Relaxed surfaces of KLaHf2Te2O12 (P-3)

Miller indices refer to the conventional cell with roughly a = 5.4 Å, c = 10.8 Å. A slab's termination, or an adsorbate's site, needn't be the most stable one. Unless it was free, the lattice is the bulk crystal's, which may come from another functional.

A (10-12) slab (6 Hf, 3 K, 3 La, 36 O and 6 Te atoms), relaxed in r2SCAN:
54
Lattice="5.3945 0 0 0 14.3717 0 0 0 25.3943" pbc="T T F"
O 2.624 5.799 7.026
O 1.796 11.7 8.108
O 0.755 0.157 8.335
O 3.711 3.411 8.315
Te 2.359 4.813 8.483
O 1.233 3.249 8.699
O 4.406 10.98 8.811
Hf 0.198 12.754 8.791
K 0.079 8.335 9.009
La 2.534 1.212 9.233
O 0.812 5.663 9.23
O 3.656 13.317 9.517
Te 2.835 11.538 9.677
Hf 5.044 4.064 9.796
O 3.404 5.303 9.999
O 2.21 9.774 10.049
O 4.503 2.096 10.468
O 1.194 12.449 10.511
O 1.54 1.149 11.542
O 3.498 11.408 11.527
O 4.483 8.438 11.556
O 0.485 3.821 11.661
Hf 2.755 9.426 11.985
Te 5.327 2.073 12.207
O 1.629 7.778 12.311
O 4.452 0.334 12.53
K 2.697 5.26 12.697
La 0 12.446 12.697
O 0.943 10.185 12.865
O 3.765 2.742 13.083
Te 0.068 8.447 13.187
Hf 2.64 1.094 13.409
O 4.909 6.699 13.733
O 0.911 2.082 13.839
O 3.855 9.371 13.852
O 1.896 13.484 13.867
O 0.891 8.424 14.926
O 4.201 12.443 14.883
O 3.184 0.745 15.346
O 1.991 5.216 15.395
Hf 0.351 6.456 15.598
Te 2.56 13.353 15.718
O 1.738 11.575 15.877
O 4.582 4.857 16.164
La 2.86 9.308 16.162
K 5.316 2.184 16.386
Hf 5.197 12.137 16.603
O 0.988 13.912 16.584
O 4.161 7.27 16.695
Te 3.035 5.707 16.911
O 1.684 7.108 17.079
O 4.639 10.363 17.059
O 3.599 13.191 17.286
O 2.771 4.721 18.369

A (0001) slab (4 Hf, 2 K, 2 La, 24 O and 4 Te atoms), relaxed in r2SCAN:
36
Lattice="5.3945 0 0 0 9.3436 0 0 0 26.5598" pbc="T T F"
K 0.044 9.26 8.144
O 4.305 1.69 9.639
O 1.759 2.768 9.585
O 4.763 4.806 9.641
O 2.102 0.067 9.661
O 1.536 6.504 9.658
O 4.419 7.542 9.717
Hf 0.025 3.145 10.541
Te 2.715 1.557 10.693
Te 5.381 6.234 10.718
Hf 2.675 7.761 10.734
O 1.12 1.736 11.821
O 3.651 2.879 11.785
O 0.722 4.771 11.802
O 3.365 0.125 11.866
O 3.777 6.306 11.853
O 0.865 7.56 11.887
La 0.017 0.088 13.288
La 2.68 4.583 13.272
O 1.577 2.936 14.739
O 4.727 4.547 14.693
O 1.832 6.455 14.672
O 4.314 7.709 14.707
O 4.44 1.793 14.775
O 1.976 9.245 14.757
Hf 0.022 6.254 15.826
Te 2.711 7.781 15.841
Te 5.377 3.115 15.866
Hf 2.672 1.527 16.019
O 3.672 6.473 16.843
O 3.787 2.981 16.921
O 0.595 4.604 16.899
O 1.161 7.511 16.902
O 3.329 9.209 16.919
O 0.938 1.904 16.975
K 2.653 4.756 18.416

A (12-33) slab (14 Hf, 7 K, 7 La, 84 O and 14 Te atoms), relaxed in r2SCAN with the first 49 atoms held:
126
Lattice="12.1796 0 0 1.1946 14.2225 0 0 0 27.4404" pbc="T T F"
O 8.274 4.904 11.674
O 5.203 6.62 11.677
O 10.943 7.684 11.691
O 8.092 1.802 11.835
O 10.813 4.944 11.897
Hf 9.665 3.28 12.032
La 7.284 9.619 12.131
Hf 3.709 1.735 12.231
O 2.561 0.071 12.366
O 5.283 3.213 12.428
O 5.101 0.111 12.589
O 3.625 11.553 12.572
O 9.366 12.617 12.586
Te 4.985 12.881 12.721
O 11.024 2.011 12.835
K 1.195 5.015 12.926
O 3.545 8.019 13.017
Te 10.779 11.371 13.13
O 9.468 9.919 13.263
O 6.398 11.635 13.266
O 12.138 12.699 13.28
O 9.286 6.817 13.424
O 12.008 9.959 13.485
Hf 10.86 8.295 13.62
La 7.284 0.411 13.72
Hf 4.903 6.75 13.82
O 3.755 5.086 13.955
O 6.477 8.228 14.016
O 3.625 2.346 14.161
O 9.366 3.409 14.175
O 6.295 5.126 14.178
Te 4.985 3.673 14.31
O 12.219 7.026 14.424
K 2.389 10.03 14.515
O 4.74 13.034 14.605
Te 10.779 2.164 14.719
O 9.468 0.711 14.852
O 6.398 2.428 14.854
O 12.138 3.491 14.868
O 10.481 11.832 15.013
O 12.008 0.751 15.074
Hf 12.055 13.31 15.209
La 8.479 5.426 15.309
Hf 6.098 11.764 15.409
O 4.95 10.101 15.544
O 7.672 13.243 15.605
O 4.82 7.361 15.75
O 10.56 8.424 15.764
O 7.49 10.141 15.766
O 8.791 9.115 7.767
O 6.725 11.686 7.94
O 1.229 6.905 8.19
O 2.536 1.248 8.342
O 9.567 11.635 8.536
Te 7.99 10.585 8.659
O 6.921 6.091 8.763
O 1.589 3.947 8.872
La 5.253 13.502 8.904
Hf 8.139 7.49 9.025
Hf 2.428 5.899 9.063
O 3.588 12.051 9.134
O 7.216 2.564 9.159
O 4.117 4.108 9.17
O 4.058 7.228 9.32
Te 2.874 2.709 9.411
K 12.216 8.7 9.506
O 7.002 9.202 9.503
O 9.743 6.392 9.638
O 10.809 14.194 9.902
Te 8.312 1.38 10.003
O 9.801 2.574 10.145
O 8.306 14.121 10.106
O 4.278 1.577 10.216
La 6.175 4.663 10.301
Hf 9.692 12.509 10.38
O 8.07 11.234 10.49
O 2.527 9.257 10.661
Hf 3.754 10.862 10.668
O 5.389 12.352 10.935
O 2.322 6.472 11.042
O 8.175 7.621 11.116
Te 3.741 7.787 11.093
O 5.011 9.316 11.111
K 12.128 0.235 11.204
O 2.207 2.695 11.205
O 11.059 11.268 11.236
Te 9.587 6.355 11.532
Te 6.184 8.68 15.873
K 2.425 0.756 15.97
O 4.702 3.768 16.222
Te 12.022 7.247 16.326
O 7.593 7.428 16.332
O 1.378 12.367 16.279
O 10.757 5.731 16.357
O 1.242 8.61 16.385
O 10.38 2.7 16.516
Hf 12.011 4.182 16.764
O 1.07 5.793 16.762
Hf 6.074 2.529 17.036
O 7.695 3.808 16.972
La 9.6 10.404 17.043
O 11.456 13.468 17.248
O 5.983 12.414 17.348
O 7.473 0.915 17.375
Te 7.47 13.656 17.437
O 4.96 0.822 17.513
K 3.52 6.301 17.81
O 6.034 8.68 17.8
O 8.78 5.834 17.976
Te 12.857 12.376 18.046
O 11.784 7.765 18.143
O 11.686 10.901 18.241
O 12.151 3.024 18.331
Hf 1.134 9.178 18.32
O 8.548 12.459 18.293
Hf 7.669 7.558 18.39
La 10.469 1.587 18.534
O 8.858 8.982 18.646
O 1.991 11.145 18.597
Te 7.742 4.464 18.792
O 6.165 3.416 18.9
K 4.476 10.459 18.941
O 2.615 8.431 19.085
O 13.163 13.79 19.179
O 8.994 3.37 19.549
O 6.938 5.96 19.653

A (11-22) slab (10 Hf, 5 K, 5 La, 60 O and 10 Te atoms), relaxed in r2SCAN with the first 34 atoms held:
90
Lattice="9.3436 0 0 0 12.1796 0 0 0 28.5548" pbc="T T F"
O 1.727 3.545 12.459
O 7.512 3.625 12.622
O 2.981 9.286 12.657
O 6.466 9.366 12.817
O 4.777 3.755 12.885
Hf 3.115 4.903 13.035
Te 6.229 4.985 12.995
O 9.24 9.468 13.025
O 4.775 6.295 13.112
Te 7.786 10.779 13.141
Hf 1.557 10.86 13.101
O 7.549 6.398 13.32
O 9.239 12.008 13.251
O 1.691 6.477 13.48
O 6.503 12.138 13.514
O 2.945 0.039 13.677
K 0 2.389 14.277
La 4.672 8.479 14.277
O 6.399 4.74 14.878
O 2.84 4.82 15.041
O 7.652 10.481 15.075
O 1.795 10.56 15.235
O 0.105 4.95 15.304
Te 1.557 6.18 15.413
O 4.569 10.663 15.443
Hf 7.786 6.098 15.454
O 0.103 7.49 15.53
Hf 6.229 12.055 15.519
Te 3.115 11.973 15.56
O 4.567 1.023 15.669
O 2.877 7.593 15.738
O 1.832 1.153 15.932
O 6.363 7.672 15.898
O 7.617 1.234 16.095
O 9.085 8.794 7.443
O 2.841 6.827 8.095
O 6.528 6.842 8.062
Hf 1.551 8.174 8.429
Te 7.783 8.042 8.615
O 6.838 9.682 8.744
O 2.746 9.771 8.81
O 9.295 7.046 9.188
K 8.727 0.282 9.391
O 2.774 3.522 9.361
La 4.457 6.131 9.472
O 6.769 2.184 9.924
O 0.22 2.593 10.308
O 7.387 7.987 10.523
O 1.698 8.304 10.499
O 4.495 8.328 10.525
Hf 7.704 3.584 10.641
Te 1.526 3.929 10.61
O 0.036 5.062 10.697
Te 3.062 9.665 10.691
Hf 6.19 9.684 10.704
O 4.535 10.862 10.759
O 6.272 5.169 11.024
O 2.68 5.496 11.08
O 1.82 11.04 11.1
O 7.597 11.035 11.258
K 4.875 1.232 11.681
La 0.009 7.242 11.851
La 9.335 9.716 16.704
K 4.469 3.547 16.874
O 1.746 5.924 17.297
O 7.524 5.918 17.455
O 6.664 11.462 17.474
O 3.071 11.789 17.531
O 4.808 6.096 17.795
Te 7.817 0.849 17.945
Hf 1.64 1.195 17.914
Hf 3.154 7.274 17.851
Te 6.281 7.293 17.864
O 9.307 11.897 17.858
O 4.849 8.63 18.029
O 1.956 8.971 18.032
O 7.646 8.654 18.056
O 9.124 2.185 18.247
O 2.574 2.595 18.631
La 4.887 10.827 19.082
O 6.57 1.257 19.194
K 0.616 4.496 19.164
O 0.049 9.912 19.367
O 6.598 7.188 19.745
O 2.506 7.276 19.811
Te 1.561 8.916 19.94
Hf 7.792 8.784 20.126
O 2.816 10.117 20.493
O 6.503 10.131 20.46
O 0.258 8.165 21.111

A (11-20) slab (8 Hf, 4 K, 4 La, 48 O and 8 Te atoms), relaxed in r2SCAN with the first 28 atoms held:
72
Lattice="9.3436 0 0 0 10.9198 0 0 0 25.9678" pbc="T T F"
O 0.105 1.841 10.992
O 9.24 6.902 10.951
K 4.672 0 11.635
Hf 7.786 2.804 11.635
Te 1.557 2.895 11.635
La 4.672 5.46 11.635
Te 7.786 8.025 11.635
Hf 1.557 8.116 11.635
O 0.103 4.018 12.32
O 9.239 9.078 12.278
O 2.877 4.018 12.552
O 6.503 9.078 12.572
O 6.363 4.018 12.731
O 2.945 9.078 12.753
O 1.727 1.841 13.215
O 7.652 6.902 13.237
O 7.512 1.841 13.396
O 1.795 6.902 13.416
O 4.569 6.902 13.648
O 4.777 1.841 13.69
K 0 0 14.333
Hf 3.115 2.804 14.333
Te 6.229 2.895 14.333
La 0 5.46 14.333
Te 3.115 8.025 14.333
Hf 6.229 8.116 14.333
O 4.775 4.018 15.017
O 4.567 9.078 14.975
O 7.431 3.528 7.706
O 1.759 1.976 7.817
O 1.874 6.71 8.005
O 7.591 6.748 8.034
O 4.901 2.099 8.07
O 4.444 8.845 8.509
K 0.277 0.111 8.918
Hf 3.034 2.636 8.923
La 9.116 5.34 8.877
O 4.644 6.398 8.947
Hf 6.261 7.74 8.939
Te 6.215 3.085 8.986
Te 3.132 7.563 9.007
O 4.744 3.92 9.807
O 2.036 8.936 9.796
O 1.69 3.967 10.013
O 7.52 8.996 9.993
O 6.682 1.738 10.227
O 7.372 4.227 10.187
O 2.811 1.735 10.722
O 2.851 6.754 10.732
O 6.392 6.943 10.821
O 7.623 3.977 15.146
O 1.821 4.166 15.236
O 1.861 9.185 15.246
O 7.333 9.182 15.74
O 6.643 6.693 15.781
O 6.496 1.924 15.974
O 2.982 6.953 15.955
O 2.636 1.984 16.171
O 9.271 7 16.161
Hf 7.754 3.18 17.029
Te 1.54 3.357 16.96
O 0.028 4.522 17.021
Te 7.8 7.834 16.982
Hf 1.637 8.284 17.044
K 4.394 10.809 17.049
La 4.9 5.58 17.091
O 0.228 2.075 17.459
O 6.424 4.172 17.933
O 9.114 8.821 17.898
O 2.798 4.21 17.963
O 2.912 8.944 18.15
O 6.584 7.392 18.262

A (12-32) slab (14 Hf, 7 K, 7 La, 84 O and 14 Te atoms), relaxed in r2SCAN with the first 52 atoms held:
126
Lattice="12.1796 0 0 -4.7786 13.4488 0 0 0 28.322" pbc="T T F"
O -2.066 7.781 12.102
O 10.178 0.882 12.219
O 2.146 7.557 12.173
Hf 2.514 9.549 12.178
Te 10.779 2.748 12.252
O 3.13 4.997 12.39
O 6.491 11.422 12.39
La 7.284 4.752 12.481
K -1.195 11.477 12.481
O -0.741 4.507 12.572
O 3.299 11.531 12.572
Te 3.79 6.756 12.71
O 4.391 8.622 12.743
O 0.243 1.947 12.789
Hf 7.276 13.404 12.784
O 4.455 1.723 12.86
O 7.868 8.315 13.183
O 5.507 6.174 13.458
O -3.26 12.766 13.782
Hf 6.098 1.085 13.858
O 8.983 5.867 13.899
Te -2.596 7.733 13.932
O 0.951 12.542 13.853
O 10.075 2.959 14.07
O 1.936 9.982 14.07
K 2.389 3.013 14.161
La 6.09 9.737 14.161
O 6.883 3.067 14.252
O -1.936 9.492 14.252
O 7.975 0.159 14.423
Te 2.596 11.741 14.39
Hf -1.32 4.941 14.464
O 3.26 6.708 14.54
O -0.951 6.933 14.469
O 6.673 13.3 14.864
O 4.312 11.16 15.139
O 4.535 4.078 15.533
O 0.324 4.302 15.462
Hf 4.903 6.07 15.538
O 7.788 10.852 15.579
Te -3.79 12.718 15.612
O 8.88 7.944 15.75
La 9.674 1.273 15.841
O 5.52 1.518 15.75
K 1.195 7.998 15.841
O 1.648 1.029 15.932
O 5.689 8.052 15.932
Te 6.18 3.278 16.07
O 6.781 5.144 16.103
Hf -2.514 9.926 16.144
O -2.146 11.918 16.149
O 2.066 11.693 16.22
O -1.443 13.399 7.87
O 2.177 8.819 8.147
O 6.513 6.618 8.206
O 9.446 5.102 8.376
O 0.115 10.843 8.53
Hf 0.001 12.944 8.841
O 3.366 5.581 8.975
La 4.282 7.611 8.968
K 1.448 1.177 9.063
O 8.872 1.532 9.137
Te 7.996 6.085 9.124
O 2.28 12.019 9.189
O 5.715 1.345 9.291
O 9.031 7.673 9.25
Te 1.722 10.218 9.254
Hf 9.334 3.297 9.547
O 5.715 11.866 9.584
O 7.549 4.376 9.82
O 3.352 9.727 10.254
O 3.345 2.545 10.386
O -0.994 2.902 10.375
Hf 3.809 4.509 10.541
O 6.587 9.345 10.55
Te 7.065 11.193 10.606
La 3.747 13.299 10.604
O -3.351 10.469 10.72
O -0.552 13.342 10.777
O 7.524 6.622 10.931
O 0.894 9.853 10.937
O -4.31 12.925 10.888
Te 4.979 1.664 11.001
O 4.612 6.521 11.001
K -0.024 6.579 10.966
Hf 8.471 8.451 11.065
O 5.519 3.567 11.155
O 9.057 3.348 11.603
O 6.697 1.124 11.807
O 10.261 4.901 16.515
O 7.901 2.677 16.719
O -0.741 2.458 17.167
Te -0.201 4.362 17.321
Hf 3.709 11.023 17.257
O 7.567 12.953 17.321
O 4.31 6.549 17.434
O -0.894 9.621 17.385
K 0.024 12.895 17.356
O 4.655 12.853 17.391
O 0.552 6.133 17.546
O 3.351 9.005 17.602
La 8.433 6.175 17.718
Te 5.114 8.281 17.716
Hf 0.97 1.517 17.781
O 5.593 10.13 17.772
O 5.773 3.124 17.947
O 1.433 3.48 17.936
O -3.352 9.747 18.068
O 9.41 1.65 18.502
O 6.465 7.609 18.738
Hf 7.624 2.728 18.775
O -0.936 4.68 19.031
O -2.28 7.455 19.133
Te -1.722 9.256 19.068
O 3.149 11.802 19.072
O 8.087 4.494 19.185
Te 4.183 13.389 19.198
O 1.413 0.444 19.347
K 3.33 4.848 19.259
La 7.897 11.863 19.354
Hf -0.001 6.531 19.481
O -0.115 8.631 19.792
O 7.513 0.923 19.946
O 5.666 12.857 20.116
O -2.177 10.655 20.175
O 1.443 6.075 20.452
